Relaxed structures: C2/m CuAl(001) on Pmn21 Ag3PS4(010)

4 cells of CuAl(001) on 2 of Ag3PS4(010), with [110] along [001]; the film is strained by +4.9% and −3.6% in the plane and −0.3% along its normal. The learned potential PET-MAD placed the film on the substrate, for up to three pairs of terminations. DFT then relaxed up to 6 Å on each side of the interface, with the rest of the substrate held and the rest of the film rigid, and the same atoms of each slab alone.

The interface (48 Ag, 60 Al, 60 Cu, 16 P and 64 S atoms), relaxed in r2SCAN+rVV10:
248
Lattice="6.4887 0 0 0 15.1142 0 0 0 56" pbc="T T F"
S 6.057 2.116 6.641
S 6.057 5.45 6.648
S 6.057 9.674 6.641
S 6.057 13.007 6.648
Ag 3.854 1.743 7.62
Ag 3.85 5.804 7.63
Ag 3.854 9.3 7.62
Ag 3.85 13.361 7.63
P 0.174 3.782 7.684
S 2.227 3.775 7.684
P 0.174 11.339 7.684
S 2.227 11.332 7.684
Ag 6.319 0.006 8.102
Ag 6.319 7.563 8.102
S 2.489 0 8.693
S 2.489 7.557 8.693
S 5.776 3.778 9.578
S 5.776 11.335 9.578
Ag 3.12 3.776 10.079
Ag 3.12 11.333 10.079
P 3.419 0 10.538
P 3.419 7.557 10.538
S 5.467 7.554 10.517
S 5.467 15.111 10.517
Ag 0.328 2.185 11.19
Ag 0.328 5.371 11.19
Ag 0.328 9.742 11.19
Ag 0.328 12.928 11.19
S 2.776 1.675 11.547
S 2.776 5.882 11.547
S 2.776 9.232 11.547
S 2.776 13.439 11.547
S 6.021 2.103 13.676
S 6.021 5.454 13.676
S 6.021 9.661 13.676
S 6.021 13.011 13.676
Ag 3.581 1.687 13.994
Ag 3.581 5.87 13.994
Ag 3.581 9.244 13.994
Ag 3.581 13.428 13.994
P 0.167 3.778 14.7
S 2.207 3.778 14.718
P 0.167 11.336 14.7
S 2.207 11.336 14.718
Ag 6.468 0 15.036
Ag 6.468 7.557 15.036
S 2.545 0 15.516
S 2.545 7.557 15.516
S 5.789 3.778 16.562
S 5.789 11.336 16.562
Ag 3.223 3.778 17.042
Ag 3.223 11.336 17.042
P 3.411 0 17.378
S 5.451 0 17.36
P 3.411 7.557 17.378
S 5.451 7.557 17.36
Ag 0.337 2.092 18.084
Ag 0.337 5.465 18.084
Ag 0.337 9.649 18.084
Ag 0.337 13.022 18.084
S 2.776 1.675 18.402
S 2.776 5.882 18.402
S 2.776 9.232 18.402
S 2.776 13.439 18.402
S 6.021 2.103 20.53
S 6.021 5.454 20.53
S 6.021 9.661 20.53
S 6.021 13.011 20.53
Ag 3.581 1.687 20.849
Ag 3.581 5.87 20.849
Ag 3.581 9.244 20.849
Ag 3.581 13.428 20.849
P 0.167 3.778 21.555
S 2.207 3.778 21.572
P 0.167 11.336 21.555
S 2.207 11.336 21.572
Ag 6.468 0 21.891
Ag 6.468 7.557 21.891
S 2.545 0 22.37
S 2.545 7.557 22.37
S 5.789 3.778 23.417
S 5.789 11.336 23.417
Ag 3.223 3.778 23.896
Ag 3.223 11.336 23.896
P 3.411 0 24.232
S 5.451 0 24.215
P 3.411 7.557 24.232
S 5.451 7.557 24.215
Ag 0.337 2.092 24.939
Ag 0.337 5.465 24.939
Ag 0.337 9.649 24.939
Ag 0.337 13.022 24.939
S 2.776 1.675 25.257
S 2.776 5.882 25.257
S 2.776 9.232 25.257
S 2.776 13.439 25.257
S 6.021 2.103 27.385
S 6.021 5.454 27.385
S 6.021 9.661 27.385
S 6.021 13.011 27.385
Ag 3.513 2.046 27.693
Ag 3.512 5.47 27.708
Ag 3.634 9.161 27.694
Ag 3.628 13.383 27.657
S 2.228 11.308 28.148
P 0.2 11.336 28.376
P 0.064 3.778 28.524
Ag 6.461 0.001 28.842
Ag 6.208 7.528 28.792
S 2.093 3.737 28.948
S 2.31 7.482 28.921
S 2.565 15.088 29.043
Ag 3.565 11.13 30.244
S 5.464 3.98 30.257
S 6.032 11.373 30.329
P 2.903 7.662 30.843
P 3.316 14.946 30.931
S 4.984 7.697 30.969
S 5.283 0.327 31.098
Ag 3.017 3.596 31.558
S 2.173 9.438 31.69
S 2.866 13.081 31.795
S 2.064 6.152 31.938
Ag 0.094 13.318 31.938
S 2.063 1.15 31.961
Ag 6.104 9.623 32.459
Ag 5.739 3.262 32.654
Ag 5.101 5.944 32.807
Al 3.801 12.877 33.996
Al 3.465 4.133 34.12
Al 2.304 9.07 34.064
Al 0.128 11.854 34.115
Al 1.781 0.458 34.16
Cu 2.768 6.623 34.157
Cu 1.248 2.868 34.323
Al 4.881 8.122 34.349
Cu 4.448 10.512 34.281
Cu 6.047 14.163 34.316
Al 5.553 1.363 34.427
Al 0.685 5.204 34.384
Cu 0.098 9.735 35.285
Cu 4.871 5.938 35.443
Cu 0.775 7.372 35.447
Cu 2.391 11.143 35.383
Cu 3.957 14.846 35.433
Cu 3.255 2.135 35.543
Cu 5.63 3.524 35.529
Cu 1.642 13.513 35.465
Al 2.739 6.676 36.692
Al 4.359 10.405 36.737
Al 1.112 2.89 36.792
Al 5.941 14.204 36.779
Al 3.83 4.154 36.942
Al 0.558 11.681 36.873
Al 2.247 0.33 36.988
Al 5.525 7.936 36.981
Al 3.326 12.892 37.15
Al 4.95 1.609 37.227
Al 0.077 5.408 37.187
Al 1.67 9.163 37.155
Cu 0.442 0.931 38.437
Cu 2.823 2.32 38.447
Cu 2.057 4.738 38.42
Cu 3.662 8.509 38.393
Cu 5.305 12.275 38.42
Cu 1.199 13.637 38.441
Cu 4.424 6.107 38.456
Cu 6.061 9.893 38.487
Cu 4.882 1.636 39.746
Al 0.584 3.056 39.718
Cu 0.015 5.415 39.746
Al 2.206 6.835 39.718
Cu 1.637 9.193 39.746
Al 3.828 10.614 39.718
Cu 3.26 12.972 39.746
Al 5.45 14.392 39.718
Al 2.697 0.218 39.774
Al 4.319 3.996 39.774
Al 5.941 7.775 39.774
Al 1.075 11.554 39.774
Cu 0.469 0.944 41.023
Cu 2.092 4.723 41.023
Cu 3.714 8.501 41.023
Cu 5.336 12.28 41.023
Cu 2.852 2.31 41.089
Cu 4.474 6.088 41.089
Cu 6.096 9.867 41.089
Cu 1.229 13.645 41.089
Al 4.841 1.673 42.33
Al 6.463 5.452 42.33
Al 1.597 9.23 42.33
Al 3.219 13.009 42.33
Al 1.064 2.91 42.545
Al 2.687 6.688 42.545
Al 4.309 10.467 42.545
Al 5.931 14.246 42.545
Al 2.148 0.365 42.757
Al 3.77 4.143 42.757
Al 5.393 7.922 42.757
Al 0.526 11.7 42.757
Cu 5.762 3.508 43.996
Cu 0.895 7.286 43.996
Cu 2.517 11.065 43.996
Cu 4.139 14.843 43.996
Cu 0.032 1.096 44.063
Cu 1.654 4.874 44.063
Cu 3.277 8.653 44.063
Cu 4.899 12.431 44.063
Cu 2.109 0.42 45.323
Al 4.289 1.843 45.314
Cu 3.731 4.198 45.323
Al 5.911 5.621 45.314
Cu 5.353 7.977 45.323
Al 1.044 9.4 45.314
Cu 0.487 11.755 45.323
Al 2.667 13.178 45.314
Al 1.548 2.769 45.373
Al 3.17 6.548 45.373
Al 4.793 10.327 45.373
Al 6.415 14.105 45.373
Cu 0.048 1.119 46.586
Cu 5.778 3.512 46.593
Cu 1.67 4.897 46.586
Cu 0.911 7.29 46.593
Cu 3.292 8.676 46.586
Cu 2.534 11.069 46.593
Cu 4.914 12.455 46.586
Cu 4.156 14.847 46.593
Al 1.986 0.441 47.904
Al 3.608 4.22 47.904
Al 5.231 7.998 47.904
Al 0.364 11.777 47.904
Al 4.953 1.643 48.261
Al 0.987 2.919 48.312
Al 0.086 5.421 48.261
Al 2.609 6.697 48.312
Al 1.708 9.2 48.261
Al 4.231 10.476 48.312
Al 3.33 12.979 48.261
Al 5.853 14.254 48.312
Cu 3.016 2.301 49.379
Cu 5.37 3.669 49.432
Cu 4.638 6.08 49.379
Cu 0.504 7.447 49.432
Cu 6.261 9.858 49.379
Cu 2.126 11.226 49.432
Cu 1.394 13.637 49.379
Cu 3.748 15.005 49.432

The strained slab of C2/m CuAl(001) alone (60 Al and 60 Cu atoms), relaxed in r2SCAN+rVV10:
120
Lattice="6.4887 0 0 0 15.1142 0 0 0 28.8" pbc="T T F"
Al 1.745 0.462 6.799
Cu 1.226 2.81 6.813
Al 3.368 4.241 6.799
Cu 2.848 6.589 6.813
Al 4.99 8.019 6.799
Cu 4.47 10.367 6.813
Al 0.123 11.798 6.799
Cu 6.092 14.146 6.813
Al 5.61 1.383 6.966
Al 0.744 5.162 6.966
Al 2.366 8.94 6.966
Al 3.988 12.719 6.966
Cu 3.304 2.13 7.95
Cu 4.926 5.909 7.95
Cu 0.06 9.687 7.95
Cu 1.682 13.466 7.95
Cu 5.629 3.533 7.984
Cu 0.762 7.311 7.984
Cu 2.384 11.09 7.984
Cu 4.007 14.868 7.984
Al 1.129 2.86 9.296
Al 2.752 6.639 9.296
Al 4.374 10.417 9.296
Al 5.996 14.196 9.296
Al 2.242 0.338 9.52
Al 3.864 4.117 9.52
Al 5.486 7.895 9.52
Al 0.62 11.674 9.52
Al 4.93 1.577 9.765
Al 0.063 5.356 9.765
Al 1.685 9.135 9.765
Al 3.307 12.913 9.765
Cu 0.443 0.937 10.991
Cu 2.819 2.315 11.021
Cu 2.066 4.715 10.991
Cu 4.441 6.093 11.021
Cu 3.688 8.494 10.991
Cu 6.064 9.872 11.021
Cu 5.31 12.273 10.991
Cu 1.197 13.65 11.021
Al 2.709 0.213 12.338
Cu 4.894 1.631 12.31
Al 0.597 3.051 12.282
Al 4.332 3.991 12.338
Cu 0.028 5.409 12.31
Al 2.219 6.83 12.282
Al 5.954 7.77 12.338
Cu 1.65 9.188 12.31
Al 3.841 10.608 12.282
Al 1.087 11.548 12.338
Cu 3.272 12.966 12.31
Al 5.463 14.387 12.282
Cu 0.482 0.939 13.587
Cu 2.104 4.718 13.587
Cu 3.727 8.496 13.587
Cu 5.349 12.275 13.587
Cu 2.864 2.304 13.653
Cu 4.487 6.083 13.653
Cu 6.109 9.861 13.653
Cu 1.242 13.64 13.653
Al 4.854 1.668 14.894
Al 6.476 5.447 14.894
Al 1.609 9.225 14.894
Al 3.232 13.004 14.894
Al 1.077 2.905 15.108
Al 2.7 6.683 15.108
Al 4.322 10.462 15.108
Al 5.944 14.24 15.108
Al 2.161 0.359 15.32
Al 3.783 4.138 15.32
Al 5.405 7.916 15.32
Al 0.539 11.695 15.32
Cu 0.045 1.091 16.627
Cu 5.774 3.502 16.56
Cu 1.667 4.869 16.627
Cu 0.908 7.281 16.56
Cu 3.289 8.648 16.627
Cu 2.53 11.059 16.56
Cu 4.912 12.426 16.627
Cu 4.152 14.838 16.56
Cu 2.122 0.414 17.887
Al 4.302 1.837 17.878
Al 1.561 2.764 17.937
Cu 3.744 4.193 17.887
Al 5.924 5.616 17.878
Al 3.183 6.543 17.937
Cu 5.366 7.971 17.887
Al 1.057 9.394 17.878
Al 4.806 10.321 17.937
Cu 0.5 11.75 17.887
Al 2.679 13.173 17.878
Al 6.428 14.1 17.937
Cu 0.061 1.114 19.15
Cu 5.791 3.506 19.157
Cu 1.683 4.892 19.15
Cu 0.924 7.285 19.157
Cu 3.305 8.671 19.15
Cu 2.547 11.063 19.157
Cu 4.927 12.449 19.15
Cu 4.169 14.842 19.157
Al 1.999 0.436 20.468
Al 3.621 4.215 20.468
Al 5.244 7.993 20.468
Al 0.377 11.772 20.468
Al 4.966 1.638 20.825
Al 0.099 5.416 20.825
Al 1.721 9.195 20.825
Al 3.343 12.973 20.825
Al 1 2.913 20.876
Al 2.622 6.692 20.876
Al 4.244 10.47 20.876
Al 5.866 14.249 20.876
Cu 3.029 2.296 21.943
Cu 4.651 6.074 21.943
Cu 6.274 9.853 21.943
Cu 1.407 13.631 21.943
Cu 5.383 3.664 21.996
Cu 0.517 7.442 21.996
Cu 2.139 11.221 21.996
Cu 3.761 14.999 21.996
